Relaxed structures: I41/amd Mo2N(101) on R-3c InF3(01-12)

3 cells of Mo2N(101) on 2 of InF3(01-12), with [11-1] along [2-1-10]; the film is strained by +3.5% and −1.6% in the plane and −1.2% along its normal. The learned potential PET-MAD placed the film on the substrate, for up to three pairs of terminations. DFT then relaxed up to 6 Å on each side of the interface, with the rest of the substrate held and the rest of the film rigid, and the same atoms of each slab alone.

The interface (60 F, 20 In, 48 Mo and 24 N atoms), relaxed in r2SCAN+rVV10:
152
Lattice="5.0827 0 0 0 11.4923 0 0 0 48" pbc="T T F"
F 1.65 5.462 7.431
F 1.65 11.208 7.431
F 3.549 3.515 8.602
F 3.549 9.261 8.602
F 4.266 0.676 8.691
F 4.266 6.422 8.691
In 2.543 5.303 9.155
In 2.543 11.05 9.155
In 5.052 2.406 9.402
In 5.052 8.152 9.402
F 1.706 1.412 9.81
F 1.706 7.158 9.81
F 0.923 4.131 9.881
F 0.923 9.877 9.881
F 3.249 5.039 11.122
F 3.249 10.785 11.122
F 4.193 2.148 11.246
F 4.193 7.894 11.246
F 0.872 0.093 12.48
F 1.653 2.966 12.485
F 0.872 5.84 12.48
F 1.653 8.713 12.485
In 0 1.875 13.086
In 2.541 4.748 13.086
In 0 7.622 13.086
In 2.541 10.495 13.086
F 3.409 0.795 13.685
F 4.215 3.668 13.685
F 3.409 6.541 13.685
F 4.215 9.414 13.685
F 0.805 1.563 14.978
F 1.736 4.436 14.978
F 0.805 7.309 14.978
F 1.736 10.182 14.978
F 3.409 2.33 16.27
F 4.215 5.204 16.27
F 3.409 8.077 16.27
F 4.215 10.95 16.27
In 0 1.25 16.87
In 2.541 4.123 16.87
In 0 6.996 16.87
In 2.541 9.87 16.87
F 1.673 0.17 17.47
F 0.868 3.043 17.47
F 1.673 5.916 17.47
F 0.868 8.789 17.47
F 4.277 0.938 18.762
F 3.347 3.811 18.762
F 4.277 6.684 18.762
F 3.347 9.557 18.762
F 1.673 1.705 20.055
F 0.868 4.579 20.055
F 1.673 7.452 20.055
F 0.868 10.325 20.055
In 2.543 3.5 20.586
In 2.54 9.249 20.596
In 0.019 0.616 20.715
In 0.028 6.357 20.727
F 3.409 5.282 21.231
F 3.399 11.032 21.155
F 4.182 2.421 21.256
F 4.118 8.082 21.274
F 1.661 8.931 22.447
F 1.719 3.291 22.476
F 0.88 0.308 22.579
F 0.695 6.169 22.757
F 3.647 0.918 23.39
F 4.367 9.557 23.446
F 4.493 3.925 23.599
In 2.919 2.689 23.991
F 3.387 6.669 24.075
In 2.721 8.596 24.133
In 5.047 11.287 24.559
In 0.098 5.593 24.764
F 2.502 10.576 24.998
F 0.896 7.997 25.059
F 1.628 1.674 25.203
F 2.4 4.339 25.267
F 4.154 2.338 25.799
F 3.436 8.569 26.107
Mo 1.844 0.054 26.809
Mo 3.635 4.018 26.992
Mo 0.148 7.952 27.056
Mo 3.752 1.627 27.903
Mo 0.347 5.588 27.874
Mo 2.077 9.286 27.941
N 0.544 0.863 28.01
N 2.159 4.655 28.117
N 3.904 8.51 28.588
Mo 1.061 2.909 28.724
Mo 2.736 6.641 28.726
Mo 4.501 10.616 28.729
Mo 1.864 0.234 29.567
N 2.767 2.107 29.598
N 4.492 5.931 29.64
N 1.103 9.774 29.649
Mo 3.585 4.035 29.664
Mo 0.395 7.776 29.741
Mo 4.502 1.331 30.549
Mo 2.891 8.996 30.522
Mo 1.104 5.122 30.56
Mo 1.757 2.54 31.443
Mo 3.456 6.392 31.462
Mo 0.107 10.217 31.463
Mo 4.165 3.773 32.348
Mo 0.776 7.604 32.348
Mo 2.471 11.434 32.348
N 3.566 1.746 32.369
N 0.177 5.577 32.369
N 1.872 9.408 32.369
Mo 0.188 0.977 33.312
N 0.79 3 33.288
Mo 1.882 4.808 33.312
N 2.484 6.831 33.288
Mo 3.576 8.639 33.312
N 4.178 10.662 33.288
Mo 2.524 2.223 34.16
Mo 4.218 6.053 34.16
Mo 0.83 9.884 34.16
Mo 5.017 3.387 35.198
Mo 1.628 7.218 35.198
Mo 3.323 11.048 35.198
Mo 0.571 0.801 36.05
Mo 2.265 4.632 36.05
Mo 3.959 8.463 36.05
N 1.661 2.61 36.101
N 3.355 6.44 36.101
N 5.049 10.271 36.101
N 2.308 0.007 36.968
Mo 3.395 1.814 37.035
N 4.002 3.837 36.968
Mo 0.007 5.645 37.035
N 0.614 7.668 36.968
Mo 1.701 9.476 37.035
Mo 0.65 3.052 37.946
Mo 2.345 6.883 37.946
Mo 4.039 10.714 37.946
Mo 1.379 0.44 38.871
Mo 3.073 4.271 38.871
Mo 4.767 8.101 38.871
Mo 3.95 1.565 39.686
Mo 0.561 5.396 39.686
Mo 2.256 9.227 39.686
N 4.695 3.522 39.845
N 1.306 7.353 39.845
N 3.001 11.183 39.845
Mo 1.344 2.753 40.453
Mo 3.039 6.583 40.453
Mo 4.733 10.414 40.453
N 0.505 0.837 40.709
N 2.199 4.668 40.709
N 3.894 8.499 40.709

The strained slab of I41/amd Mo2N(101) alone (48 Mo and 24 N atoms), relaxed in r2SCAN+rVV10:
72
Lattice="5.0827 0 0 0 11.4923 0 0 0 26.88" pbc="T T F"
Mo 4.074 3.666 6.548
Mo 0.689 7.495 6.546
Mo 2.379 11.328 6.549
Mo 4.146 1.339 7.527
Mo 0.759 5.17 7.527
Mo 2.453 9.001 7.527
N 0.908 0.5 7.633
N 2.602 4.33 7.631
N 4.298 8.162 7.623
Mo 1.424 2.567 8.235
Mo 3.119 6.398 8.233
Mo 4.812 10.227 8.234
N 3.108 1.802 9.193
Mo 3.887 3.748 9.241
N 4.802 5.633 9.193
Mo 0.493 7.581 9.241
N 1.413 9.463 9.193
Mo 2.194 11.409 9.241
Mo 4.862 1.003 10.157
Mo 1.473 4.833 10.157
Mo 3.167 8.664 10.157
Mo 2.113 2.249 11.039
Mo 3.807 6.08 11.039
Mo 0.418 9.911 11.039
Mo 4.51 3.462 11.931
Mo 1.122 7.293 11.931
Mo 2.816 11.123 11.931
N 3.911 1.436 11.951
N 0.523 5.266 11.951
N 2.217 9.097 11.951
Mo 0.533 0.666 12.895
N 1.135 2.689 12.87
Mo 2.227 4.497 12.895
N 2.829 6.52 12.87
Mo 3.922 8.328 12.895
N 4.524 10.351 12.87
Mo 2.869 1.912 13.743
Mo 4.564 5.742 13.743
Mo 1.175 9.573 13.743
Mo 0.28 3.076 14.78
Mo 1.974 6.907 14.78
Mo 3.668 10.738 14.78
Mo 0.916 0.49 15.632
Mo 2.61 4.321 15.632
Mo 4.304 8.152 15.632
N 2.006 2.299 15.683
N 3.701 6.129 15.683
N 0.312 9.96 15.683
N 4.348 3.527 16.55
N 0.959 7.357 16.55
N 2.653 11.188 16.55
Mo 3.74 1.503 16.618
Mo 0.352 5.334 16.618
Mo 2.046 9.165 16.618
Mo 0.996 2.742 17.528
Mo 2.69 6.572 17.528
Mo 4.384 10.403 17.528
Mo 1.724 0.129 18.453
Mo 3.418 3.96 18.453
Mo 0.03 7.791 18.453
Mo 4.295 1.254 19.268
Mo 0.907 5.085 19.268
Mo 2.601 8.916 19.268
N 5.04 3.211 19.427
N 1.652 7.042 19.427
N 3.346 10.873 19.427
Mo 1.69 2.442 20.035
Mo 3.384 6.273 20.035
Mo 5.078 10.103 20.035
N 0.851 0.526 20.292
N 2.545 4.357 20.292
N 4.239 8.188 20.292

The interface (60 F, 20 In, 48 Mo and 24 N atoms), relaxed in r2SCAN+rVV10:
152
Lattice="5.0827 0 0 0 11.4923 0 0 0 48" pbc="T T F"
F 1.65 5.462 7.311
F 1.65 11.208 7.311
F 3.549 3.515 8.483
F 3.549 9.261 8.483
F 4.266 0.676 8.572
F 4.266 6.422 8.572
In 2.543 5.303 9.036
In 2.543 11.05 9.036
In 5.052 2.406 9.283
In 5.052 8.152 9.283
F 1.706 1.412 9.691
F 1.706 7.158 9.691
F 0.923 4.131 9.762
F 0.923 9.877 9.762
F 3.249 5.039 11.002
F 3.249 10.785 11.002
F 4.193 2.148 11.127
F 4.193 7.894 11.127
F 0.872 0.093 12.361
F 1.653 2.966 12.365
F 0.872 5.84 12.361
F 1.653 8.713 12.365
In 0 1.875 12.966
In 2.541 4.748 12.966
In 0 7.622 12.966
In 2.541 10.495 12.966
F 3.409 0.795 13.566
F 4.215 3.668 13.566
F 3.409 6.541 13.566
F 4.215 9.414 13.566
F 0.805 1.563 14.858
F 1.736 4.436 14.858
F 0.805 7.309 14.858
F 1.736 10.182 14.858
F 3.409 2.33 16.151
F 4.215 5.204 16.151
F 3.409 8.077 16.151
F 4.215 10.95 16.151
In 0 1.25 16.751
In 2.541 4.123 16.751
In 0 6.996 16.751
In 2.541 9.87 16.751
F 1.673 0.17 17.35
F 0.868 3.043 17.35
F 1.673 5.916 17.35
F 0.868 8.789 17.35
F 4.277 0.938 18.643
F 3.347 3.811 18.643
F 4.277 6.684 18.643
F 3.347 9.557 18.643
F 1.673 1.705 19.935
F 0.868 4.579 19.935
F 1.673 7.452 19.935
F 0.868 10.325 19.935
In 2.542 3.512 20.489
In 5.077 6.379 20.504
In 2.542 9.239 20.536
In 0.04 0.606 20.6
F 3.29 5.403 20.876
F 4.135 2.344 21.129
F 4.247 8.199 21.07
F 3.432 11.02 21.149
F 1.575 2.922 22.266
F 0.798 6.12 22.383
F 1.885 9.015 22.534
F 0.834 0.193 22.57
F 3.986 4.179 22.905
F 3.465 6.891 23.502
F 4.535 9.365 23.69
F 3.913 1.245 23.786
In 2.735 2.854 23.935
In 4.934 5.561 24.147
F 1.653 4.557 24.411
In 2.731 8.624 24.367
In 0.18 11.183 24.575
F 2.469 10.834 24.846
F 0.972 7.23 24.943
F 4.239 3.645 25.236
F 1.7 2.111 25.648
F 3.556 6.09 25.841
N 2.58 8.775 26.567
N 4.173 1.23 26.815
N 0.762 5.039 26.882
Mo 3.52 10.724 26.867
Mo 0.074 3.054 27.015
Mo 1.738 6.863 26.972
Mo 0.964 9.591 27.69
Mo 2.52 1.916 27.779
Mo 4.179 5.777 27.828
Mo 0.049 0.767 28.616
Mo 1.745 4.605 28.646
Mo 3.427 8.451 28.564
Mo 4.394 3.397 29.411
Mo 1.018 7.241 29.388
Mo 2.725 11.052 29.364
N 1.692 9.227 29.541
N 3.386 1.553 29.582
N 0.003 5.395 29.607
N 4.387 8.017 30.444
N 1.051 0.324 30.479
N 2.712 4.168 30.514
Mo 1.666 2.338 30.574
Mo 3.354 6.188 30.562
Mo 5.073 9.997 30.583
Mo 4.383 1.11 31.368
Mo 0.969 4.955 31.388
Mo 2.669 8.789 31.381
Mo 3.566 3.783 32.374
Mo 0.177 7.614 32.374
Mo 1.872 11.445 32.374
N 0.14 0.734 33.246
Mo 1.235 2.538 33.226
N 1.834 4.564 33.246
Mo 2.929 6.369 33.226
N 3.528 8.395 33.246
Mo 4.624 10.2 33.226
Mo 3.518 1.503 34.19
N 4.61 3.311 34.165
Mo 0.13 5.334 34.19
N 1.222 7.142 34.165
Mo 1.824 9.165 34.19
N 2.916 10.972 34.165
Mo 1.182 0.258 35.038
Mo 2.876 4.088 35.038
Mo 4.57 7.919 35.038
Mo 0.251 2.98 36.08
Mo 1.945 6.811 36.08
Mo 3.639 10.641 36.08
Mo 2.974 1.749 36.862
Mo 4.669 5.58 36.862
Mo 1.28 9.411 36.862
N 3.603 3.76 36.962
N 0.215 7.591 36.962
N 1.909 11.422 36.962
N 1.287 2.522 37.865
N 2.981 6.353 37.865
N 4.675 10.184 37.865
Mo 0.238 0.695 37.99
Mo 1.932 4.526 37.99
Mo 3.627 8.357 37.99
Mo 4.601 3.313 38.794
Mo 1.212 7.144 38.794
Mo 2.907 10.974 38.794
Mo 2.226 2.087 39.644
Mo 3.92 5.918 39.644
Mo 0.532 9.748 39.644
Mo 4.575 1.029 40.412
Mo 1.186 4.859 40.412
Mo 2.881 8.69 40.412
N 0.616 2.821 40.609
N 2.31 6.652 40.609
N 4.004 10.483 40.609

The strained slab of I41/amd Mo2N(101) alone (48 Mo and 24 N atoms), relaxed in r2SCAN+rVV10:
72
Lattice="5.0827 0 0 0 11.4923 0 0 0 26.88" pbc="T T F"
N 4.271 0.711 6.52
N 0.883 4.541 6.519
N 2.576 8.372 6.52
Mo 0.196 2.557 6.724
Mo 1.89 6.387 6.724
Mo 3.584 10.218 6.724
Mo 2.678 1.444 7.539
Mo 4.373 5.274 7.539
Mo 0.984 9.105 7.539
Mo 0.318 0.212 8.241
Mo 2.01 4.044 8.243
Mo 3.705 7.874 8.242
Mo 4.631 2.856 9.076
Mo 1.242 6.688 9.077
Mo 2.936 10.518 9.076
N 3.648 1.002 9.28
N 0.258 4.833 9.281
N 1.953 8.663 9.28
N 2.929 3.634 10.186
N 4.622 7.465 10.186
N 1.233 11.296 10.186
Mo 1.928 1.788 10.313
Mo 3.621 5.62 10.313
Mo 0.233 9.45 10.313
Mo 4.585 0.585 11.122
Mo 1.198 4.415 11.12
Mo 2.891 8.247 11.121
Mo 3.753 3.261 12.111
Mo 0.365 7.091 12.111
Mo 2.059 10.922 12.111
N 0.328 0.211 12.984
Mo 1.423 2.015 12.963
N 2.022 4.042 12.984
Mo 3.117 5.846 12.963
N 3.716 7.873 12.984
Mo 4.811 9.677 12.963
Mo 3.706 0.981 13.927
N 4.798 2.788 13.903
Mo 0.317 4.811 13.927
N 1.409 6.619 13.903
Mo 2.011 8.642 13.927
N 3.104 10.45 13.903
Mo 3.064 3.566 14.775
Mo 4.758 7.397 14.775
Mo 1.369 11.227 14.775
Mo 0.439 2.457 15.817
Mo 2.133 6.288 15.817
Mo 3.827 10.119 15.817
Mo 3.162 1.226 16.599
Mo 4.856 5.057 16.599
Mo 1.468 8.888 16.599
N 3.791 3.238 16.7
N 0.402 7.068 16.7
N 2.097 10.899 16.7
N 1.474 2 17.602
N 3.169 5.83 17.602
N 4.863 9.661 17.602
Mo 0.426 0.173 17.727
Mo 2.12 4.003 17.727
Mo 3.814 7.834 17.727
Mo 4.788 2.79 18.531
Mo 1.4 6.621 18.531
Mo 3.094 10.452 18.531
Mo 2.414 1.564 19.381
Mo 4.108 5.395 19.381
Mo 0.72 9.226 19.381
Mo 4.762 0.506 20.149
Mo 1.374 4.337 20.149
Mo 3.068 8.168 20.149
N 0.804 2.299 20.346
N 2.498 6.129 20.346
N 4.192 9.96 20.346

The interface (60 F, 20 In, 48 Mo and 24 N atoms), relaxed in r2SCAN+rVV10:
152
Lattice="5.0827 0 0 0 11.4923 0 0 0 48" pbc="T T F"
F 1.65 5.462 7.329
F 1.65 11.208 7.329
F 3.549 3.515 8.501
F 3.549 9.261 8.501
F 4.266 0.676 8.59
F 4.266 6.422 8.59
In 2.543 5.303 9.053
In 2.543 11.05 9.053
In 5.052 2.406 9.301
In 5.052 8.152 9.301
F 1.706 1.412 9.709
F 1.706 7.158 9.709
F 0.923 4.131 9.78
F 0.923 9.877 9.78
F 3.249 5.039 11.021
F 3.249 10.785 11.021
F 4.193 2.148 11.145
F 4.193 7.894 11.145
F 0.872 0.093 12.379
F 1.653 2.966 12.383
F 0.872 5.84 12.379
F 1.653 8.713 12.383
In 0 1.875 12.984
In 2.541 4.748 12.984
In 0 7.622 12.984
In 2.541 10.495 12.984
F 3.409 0.795 13.584
F 4.215 3.668 13.584
F 3.409 6.541 13.584
F 4.215 9.414 13.584
F 0.805 1.563 14.876
F 1.736 4.436 14.876
F 0.805 7.309 14.876
F 1.736 10.182 14.876
F 3.409 2.33 16.169
F 4.215 5.204 16.169
F 3.409 8.077 16.169
F 4.215 10.95 16.169
In 0 1.25 16.769
In 2.541 4.123 16.769
In 0 6.996 16.769
In 2.541 9.87 16.769
F 1.673 0.17 17.368
F 0.868 3.043 17.368
F 1.673 5.916 17.368
F 0.868 8.789 17.368
F 4.277 0.938 18.661
F 3.347 3.811 18.661
F 4.277 6.684 18.661
F 3.347 9.557 18.661
F 1.673 1.705 19.953
F 0.868 4.579 19.953
F 1.673 7.452 19.953
F 0.868 10.325 19.953
In 0.006 0.623 20.52
In 2.54 3.497 20.5
In 5.07 6.376 20.565
In 2.527 9.235 20.617
F 3.398 5.26 21.113
F 4.266 8.223 21.082
F 4.146 2.349 21.185
F 3.468 11.015 21.194
F 1.623 3.006 22.281
F 0.945 0.346 22.388
F 0.627 6.17 22.499
F 2.01 9.103 22.678
F 3.189 6.803 23.343
F 4.32 3.809 23.556
F 4.524 9.569 23.941
F 3.505 1.002 23.956
In 2.583 2.882 24.063
In 0.264 11.432 24.244
In 4.835 5.69 24.388
F 1.718 4.701 24.453
In 2.894 8.387 24.559
F 0.88 1.898 24.932
F 1.902 10.259 25.149
F 1.37 7.453 25.994
F 3.026 3.239 26.125
F 4.577 11.228 26.172
N 3.729 8.498 26.845
N 0.461 4.609 27.025
N 2.1 0.811 27.098
Mo 4.679 6.52 27.101
Mo 1.254 2.683 27.233
Mo 2.883 10.423 27.226
N 2.955 5.777 27.941
N 4.599 1.937 28.048
Mo 2.186 7.728 28.006
N 1.19 9.597 28.001
Mo 0.458 0.073 28.128
Mo 3.892 3.903 28.072
Mo 4.573 8.798 28.804
Mo 2.892 1.161 28.933
Mo 1.235 5.015 28.858
Mo 0.572 2.425 29.81
Mo 3.946 6.225 29.785
Mo 2.254 10.057 29.792
N 3.937 1.637 30.746
Mo 3.326 3.664 30.73
N 2.228 5.464 30.739
Mo 1.631 7.492 30.721
N 0.517 9.277 30.672
Mo 5.023 11.314 30.745
N 4.991 6.706 31.646
Mo 2.224 0.853 31.682
N 1.612 2.882 31.675
Mo 0.519 4.688 31.665
Mo 3.913 8.512 31.658
N 3.299 10.531 31.662
Mo 4.925 2.083 32.532
Mo 3.23 5.913 32.532
Mo 1.536 9.744 32.532
Mo 2.432 3.247 33.569
Mo 0.738 7.078 33.569
Mo 4.126 10.908 33.569
Mo 1.795 0.661 34.422
N 0.7 2.466 34.442
Mo 0.101 4.492 34.422
N 4.088 6.296 34.442
Mo 3.49 8.323 34.422
N 2.394 10.127 34.442
Mo 4.078 1.696 35.386
N 3.476 3.719 35.361
Mo 2.384 5.527 35.386
N 1.782 7.55 35.361
Mo 0.69 9.358 35.386
N 0.088 11.381 35.361
Mo 1.678 2.903 36.295
Mo 5.066 6.734 36.295
Mo 3.372 10.565 36.295
Mo 1.046 0.327 37.136
Mo 4.435 4.158 37.136
Mo 2.74 7.989 37.136
Mo 3.486 1.426 38.058
N 2.718 3.378 38.067
Mo 1.792 5.257 38.058
N 1.023 7.209 38.067
Mo 0.098 9.088 38.058
N 4.412 11.04 38.067
Mo 1.002 2.59 39.072
Mo 4.39 6.421 39.072
Mo 2.696 10.251 39.072
N 2.118 0.799 39.603
N 0.423 4.63 39.603
N 3.812 8.46 39.603
Mo 3.682 3.804 39.746
Mo 1.988 7.634 39.746
Mo 0.294 11.465 39.746
Mo 3.576 1.465 40.723
Mo 1.882 5.296 40.723
Mo 0.188 9.126 40.723

The strained slab of I41/amd Mo2N(101) alone (48 Mo and 24 N atoms), relaxed in r2SCAN+rVV10:
72
Lattice="5.0827 0 0 0 11.4923 0 0 0 26.88" pbc="T T F"
N 2.088 0.749 6.585
N 0.394 4.579 6.585
N 3.783 8.41 6.585
Mo 1.227 2.653 6.825
Mo 4.615 6.484 6.825
Mo 2.921 10.315 6.825
N 4.573 1.881 7.512
N 2.878 5.712 7.512
N 1.184 9.543 7.512
Mo 0.43 0.001 7.618
Mo 3.818 3.832 7.618
Mo 2.124 7.662 7.618
Mo 2.909 1.121 8.434
Mo 1.214 4.952 8.434
Mo 4.603 8.782 8.435
Mo 0.547 2.355 9.379
Mo 3.936 6.185 9.379
Mo 2.242 10.016 9.379
N 3.903 1.574 10.293
Mo 3.297 3.601 10.272
N 2.209 5.405 10.293
Mo 1.603 7.432 10.272
N 0.514 9.235 10.293
Mo 4.991 11.263 10.272
Mo 2.184 0.793 11.235
N 1.577 2.814 11.218
Mo 0.49 4.624 11.235
N 4.965 6.645 11.218
Mo 3.879 8.455 11.235
N 3.271 10.476 11.218
Mo 4.895 2.025 12.1
Mo 3.201 5.855 12.1
Mo 1.507 9.686 12.1
Mo 2.402 3.189 13.138
Mo 0.708 7.02 13.138
Mo 4.097 10.85 13.138
Mo 1.766 0.603 13.989
N 0.671 2.408 14.01
Mo 0.072 4.434 13.989
N 4.059 6.239 14.01
Mo 3.46 8.265 13.989
N 2.365 10.069 14.01
N 3.447 3.661 14.929
N 1.752 7.492 14.929
N 0.058 11.323 14.929
Mo 4.049 1.638 14.954
Mo 2.355 5.469 14.954
Mo 0.66 9.3 14.954
Mo 1.648 2.845 15.863
Mo 5.037 6.676 15.863
Mo 3.343 10.507 15.863
Mo 1.017 0.269 16.704
Mo 4.405 4.1 16.704
Mo 2.711 7.931 16.704
Mo 3.457 1.368 17.626
N 2.688 3.32 17.635
Mo 1.762 5.199 17.626
N 0.994 7.151 17.635
Mo 0.068 9.03 17.626
N 4.383 10.982 17.635
Mo 0.972 2.532 18.64
Mo 4.361 6.363 18.64
Mo 2.667 10.193 18.64
N 2.088 0.741 19.171
N 0.394 4.572 19.171
N 3.783 8.402 19.171
Mo 3.653 3.746 19.314
Mo 1.958 7.576 19.314
Mo 0.264 11.407 19.314
Mo 3.547 1.407 20.291
Mo 1.853 5.238 20.291
Mo 0.158 9.068 20.291
